Relaxed structures from a DFT study of Ni(PF3) adsorbed on Al/Ni-terminated NiAl(110)

They can include metastable forms and reference structures, such as a clean host or a free molecule. Learned potentials proposed many of the starting structures, and made any amorphous part.

A slab (Al32F3Ni33P), relaxed in rev-vdW-DF2 with the first 32 atoms held:
69
Lattice="9.9787 0 0 -3.3262 9.408 0 0 0 25" pbc="T T F"
Ni 0 0 6
Al 2.495 0 6
Ni 4.989 0 6
Al 7.484 0 6
Al -0.832 2.352 6
Ni 1.663 2.352 6
Al 4.158 2.352 6
Ni 6.652 2.352 6
Ni -1.663 4.704 6
Al 0.832 4.704 6
Ni 3.326 4.704 6
Al 5.821 4.704 6
Al -2.495 7.056 6
Ni 0 7.056 6
Al 2.495 7.056 6
Ni 4.989 7.056 6
Al 0.832 1.176 8.037
Ni 3.326 1.176 8.037
Al 5.821 1.176 8.037
Ni 8.316 1.176 8.037
Ni 0 3.528 8.037
Al 2.495 3.528 8.037
Ni 4.989 3.528 8.037
Al 7.484 3.528 8.037
Al -0.832 5.88 8.037
Ni 1.663 5.88 8.037
Al 4.158 5.88 8.037
Ni 6.653 5.88 8.037
Ni -1.663 8.232 8.037
Al 0.832 8.232 8.037
Ni 3.326 8.232 8.037
Al 5.821 8.232 8.037
Al 4.17 2.37 10.044
Ni 6.671 2.359 10.021
Ni -1.655 4.688 10.03
Ni 3.326 4.723 10.021
Al 5.822 4.705 10.046
Al 7.461 7.023 10.009
Ni -0.014 7.06 10.042
Ni 4.972 7.058 10.03
Ni -3.317 9.396 10.041
Al 2.501 0.008 10.12
Ni 4.979 0.001 10.059
Al 7.485 0.003 10.059
Al -0.817 2.342 10.054
Ni 1.668 2.342 10.059
Al 0.834 4.705 10.059
Al 2.481 7.066 10.054
Ni 8.337 1.177 11.98
Ni 3.432 1.324 12.031
Ni 0.012 3.511 11.98
Ni 5.015 3.563 11.977
Ni 1.658 5.899 11.98
Ni 6.64 5.862 11.973
Ni -1.764 8.09 11.963
Ni 3.308 8.237 11.979
Al 0.854 1.152 12.199
Al 5.868 1.198 12.157
Al 7.497 3.525 12.175
Al 2.501 3.578 12.158
Al -0.825 5.852 12.182
Al 4.152 5.891 12.175
Al 0.804 8.242 12.198
Al 5.793 8.228 12.181
Ni -0.886 9.318 13.702
P 3.189 0.931 15.333
F 4.759 1.077 15.506
F 2.815 2.459 15.535
F 2.867 0.447 16.808

A slab (Al32F3Ni33P), relaxed in rev-vdW-DF2 with the first 32 atoms held:
69
Lattice="9.9787 0 0 -3.3262 9.408 0 0 0 25" pbc="T T F"
Ni 0 0 6
Al 2.495 0 6
Ni 4.989 0 6
Al 7.484 0 6
Al -0.832 2.352 6
Ni 1.663 2.352 6
Al 4.158 2.352 6
Ni 6.652 2.352 6
Ni -1.663 4.704 6
Al 0.832 4.704 6
Ni 3.326 4.704 6
Al 5.821 4.704 6
Al -2.495 7.056 6
Ni 0 7.056 6
Al 2.495 7.056 6
Ni 4.989 7.056 6
Al 0.832 1.176 8.037
Ni 3.326 1.176 8.037
Al 5.821 1.176 8.037
Ni 8.316 1.176 8.037
Ni 0 3.528 8.037
Al 2.495 3.528 8.037
Ni 4.989 3.528 8.037
Al 7.484 3.528 8.037
Al -0.832 5.88 8.037
Ni 1.663 5.88 8.037
Al 4.158 5.88 8.037
Ni 6.653 5.88 8.037
Ni -1.663 8.232 8.037
Al 0.832 8.232 8.037
Ni 3.326 8.232 8.037
Al 5.821 8.232 8.037
Al 2.518 0.032 10.011
Ni 6.653 2.332 10.021
Ni 1.655 2.367 10.03
Al 4.157 2.35 10.045
Ni 3.308 4.697 10.021
Al 5.808 4.686 10.043
Ni -0.009 7.068 10.042
Ni -3.312 9.403 10.042
Ni 1.681 9.406 10.03
Al 9.145 2.35 10.059
Al 0.818 4.714 10.054
Ni 8.311 4.713 10.059
Al 7.479 7.048 10.12
Al 2.494 7.053 10.059
Ni 5 7.054 10.059
Al 4.172 9.398 10.054
Ni 3.339 1.194 11.974
Ni 8.321 1.156 11.979
Ni -0.011 3.544 11.979
Ni 4.964 3.492 11.976
Ni 6.547 5.731 12.03
Ni 1.643 5.878 11.979
Ni 3.347 8.226 11.98
Ni -1.564 8.372 11.965
Al 0.827 1.203 12.181
Al 5.828 1.164 12.175
Al 2.482 3.53 12.175
Al 7.479 3.476 12.157
Al -0.852 5.903 12.198
Al 4.112 5.857 12.157
Al 0.86 8.236 12.181
Al 5.851 8.22 12.199
Ni -2.437 7.136 13.704
P 6.797 6.084 15.319
F 7.166 4.55 15.485
F 5.227 5.939 15.493
F 7.124 6.532 16.804

A slab (Al32F3Ni33P), relaxed in rev-vdW-DF2 with the first 32 atoms held:
69
Lattice="9.9787 0 0 -3.3262 9.408 0 0 0 25" pbc="T T F"
Ni 0 0 6
Al 2.495 0 6
Ni 4.989 0 6
Al 7.484 0 6
Al -0.832 2.352 6
Ni 1.663 2.352 6
Al 4.158 2.352 6
Ni 6.652 2.352 6
Ni -1.663 4.704 6
Al 0.832 4.704 6
Ni 3.326 4.704 6
Al 5.821 4.704 6
Al -2.495 7.056 6
Ni 0 7.056 6
Al 2.495 7.056 6
Ni 4.989 7.056 6
Al 0.832 1.176 8.037
Ni 3.326 1.176 8.037
Al 5.821 1.176 8.037
Ni 8.316 1.176 8.037
Ni 0 3.528 8.037
Al 2.495 3.528 8.037
Ni 4.989 3.528 8.037
Al 7.484 3.528 8.037
Al -0.832 5.88 8.037
Ni 1.663 5.88 8.037
Al 4.158 5.88 8.037
Ni 6.653 5.88 8.037
Ni -1.663 8.232 8.037
Al 0.832 8.232 8.037
Ni 3.326 8.232 8.037
Al 5.821 8.232 8.037
Ni 4.979 0.007 10.046
Ni 9.97 -0.001 10.031
Ni 1.665 2.35 10.028
Al 4.162 2.369 10.045
Ni 6.645 2.351 10.044
Ni 3.324 4.712 10.03
Ni 8.312 4.707 10.03
Ni -0.001 7.065 10.045
Ni 4.991 7.055 10.023
Al -0.846 9.397 10.044
Al 7.478 -0.001 10.06
Al 9.144 2.358 10.051
Al 0.825 4.705 10.051
Al 5.818 4.707 10.065
Al 2.493 7.063 10.061
Al 7.48 7.058 10.065
Ni 3.232 1.238 11.928
Ni 8.322 1.19 11.97
Ni -0.015 3.539 11.976
Ni 4.975 3.54 11.992
Ni 1.651 5.871 11.971
Ni 6.644 5.886 11.989
Ni -1.68 8.241 11.991
Ni 3.333 8.23 11.977
Al 0.809 1.19 12.171
Al 5.842 1.196 12.188
Al 2.475 3.544 12.172
Al 7.477 3.541 12.168
Al -0.846 5.883 12.167
Al 4.151 5.888 12.166
Al 0.819 8.211 12.197
Al 5.812 8.236 12.168
Ni 4.29 0.523 13.834
F 2.591 7.794 15.504
P 2.043 9.277 15.466
F 6.726 0.598 15.831
F 1.394 9.298 16.911

A slab (Al32F3Ni33P), relaxed in rev-vdW-DF2 with the first 32 atoms held:
69
Lattice="9.9787 0 0 -3.3262 9.408 0 0 0 25" pbc="T T F"
Ni 0 0 6
Al 2.495 0 6
Ni 4.989 0 6
Al 7.484 0 6
Al -0.832 2.352 6
Ni 1.663 2.352 6
Al 4.158 2.352 6
Ni 6.652 2.352 6
Ni -1.663 4.704 6
Al 0.832 4.704 6
Ni 3.326 4.704 6
Al 5.821 4.704 6
Al -2.495 7.056 6
Ni 0 7.056 6
Al 2.495 7.056 6
Ni 4.989 7.056 6
Al 0.832 1.176 8.037
Ni 3.326 1.176 8.037
Al 5.821 1.176 8.037
Ni 8.316 1.176 8.037
Ni 0 3.528 8.037
Al 2.495 3.528 8.037
Ni 4.989 3.528 8.037
Al 7.484 3.528 8.037
Al -0.832 5.88 8.037
Ni 1.663 5.88 8.037
Al 4.158 5.88 8.037
Ni 6.653 5.88 8.037
Ni -1.663 8.232 8.037
Al 0.832 8.232 8.037
Ni 3.326 8.232 8.037
Al 5.821 8.232 8.037
Ni 4.987 0.008 10.03
Ni 9.975 0.003 10.03
Ni 1.662 2.36 10.045
Ni 6.654 2.351 10.023
Al 0.817 4.693 10.044
Ni 3.316 4.711 10.046
Ni 8.307 4.703 10.031
Ni 0.002 7.054 10.028
Al 2.5 7.073 10.045
Ni 4.981 7.054 10.045
Al 2.488 0.001 10.051
Al 7.481 0.003 10.065
Al 4.156 2.359 10.062
Al 9.143 2.353 10.065
Al 5.815 4.704 10.06
Al 7.481 7.062 10.051
Ni 1.569 5.944 11.927
Ni 3.314 1.166 11.971
Ni 8.306 1.182 11.989
Ni -0.016 3.537 11.991
Ni 4.997 3.526 11.978
Ni 6.658 5.893 11.971
Ni -1.679 8.243 11.976
Ni 3.312 8.244 11.992
Al 0.817 1.179 12.167
Al 5.814 1.184 12.167
Al 2.483 3.505 12.195
Al 7.475 3.531 12.168
Al -0.854 5.894 12.171
Al 4.178 5.899 12.193
Al 0.811 8.248 12.172
Al 5.814 8.244 12.168
Ni 2.617 5.219 13.833
F 4.185 3.047 15.51
P 3.661 4.539 15.478
F 5.02 5.243 15.878
F 2.981 4.555 16.908

A slab (Al32F3Ni33P), relaxed in rev-vdW-DF2 with the first 32 atoms held:
69
Lattice="9.9787 0 0 -3.3262 9.408 0 0 0 25" pbc="T T F"
Ni 0 0 6
Al 2.495 0 6
Ni 4.989 0 6
Al 7.484 0 6
Al -0.832 2.352 6
Ni 1.663 2.352 6
Al 4.158 2.352 6
Ni 6.652 2.352 6
Ni -1.663 4.704 6
Al 0.832 4.704 6
Ni 3.326 4.704 6
Al 5.821 4.704 6
Al -2.495 7.056 6
Ni 0 7.056 6
Al 2.495 7.056 6
Ni 4.989 7.056 6
Al 0.832 1.176 8.037
Ni 3.326 1.176 8.037
Al 5.821 1.176 8.037
Ni 8.316 1.176 8.037
Ni 0 3.528 8.037
Al 2.495 3.528 8.037
Ni 4.989 3.528 8.037
Al 7.484 3.528 8.037
Al -0.832 5.88 8.037
Ni 1.663 5.88 8.037
Al 4.158 5.88 8.037
Ni 6.653 5.88 8.037
Ni -1.663 8.232 8.037
Al 0.832 8.232 8.037
Ni 3.326 8.232 8.037
Al 5.821 8.232 8.037
Al 4.17 2.37 10.044
Ni 6.671 2.359 10.021
Ni -1.655 4.689 10.03
Ni 3.326 4.724 10.021
Al 5.822 4.705 10.046
Al 7.461 7.023 10.01
Ni -0.014 7.061 10.041
Ni 4.972 7.058 10.03
Ni -3.317 9.396 10.042
Al 2.5 0.008 10.12
Ni 4.979 0.001 10.059
Al 7.484 0.003 10.059
Al -0.818 2.342 10.054
Ni 1.668 2.343 10.059
Al 0.834 4.706 10.059
Al 2.48 7.066 10.054
Ni 8.335 1.178 11.979
Ni 3.431 1.325 12.031
Ni 0.011 3.512 11.979
Ni 5.014 3.564 11.977
Ni 1.658 5.9 11.979
Ni 6.64 5.862 11.973
Ni -1.763 8.09 11.963
Ni 3.306 8.238 11.98
Al 0.851 1.153 12.198
Al 5.866 1.198 12.158
Al 7.497 3.526 12.175
Al 2.5 3.58 12.157
Al -0.826 5.852 12.181
Al 4.151 5.892 12.175
Al 0.802 8.244 12.199
Al 5.793 8.228 12.182
Ni -0.897 9.326 13.702
P 3.146 0.965 15.331
F 4.712 1.125 15.527
F 2.759 2.493 15.504
F 2.803 0.501 16.807
